Relaxed crystal structures

NaN3 (P4/mbm), relaxed in r2SCAN:
{"group": "P4/mbm", "cell": {"a": 5.648, "c": 3.248}, "sites": [["Na", "2b", 0, 0, 0.5], ["N", "2d", 0, 0.5, 0], ["N", "4g", 0.1469, 0.6469, 0]]}

NaN3 (I4/mcm), relaxed in r2SCAN:
{"group": "I4/mcm", "cell": {"a": 5.665, "c": 12.65}, "sites": [["Na", "4a", 0, 0, 0.25], ["Na", "4c", 0, 0, 0], ["N", "8g", 0, 0.5, 0.1287], ["N", "16l", 0.1464, 0.6464, 0.129]]}

NaN5 (Amm2), relaxed in r2SCAN:
{"group": "Amm2", "cell": {"a": 3.307, "b": 5.322, "c": 9.363}, "sites": [["Na", "2b", 0.5, 0, 0.3856], ["N", "2a", 0, 0, 0.1763], ["N", "4d", 0, 0.2008, 0.0934], ["N", "4d", 0, 0.1255, 0.9603]]}
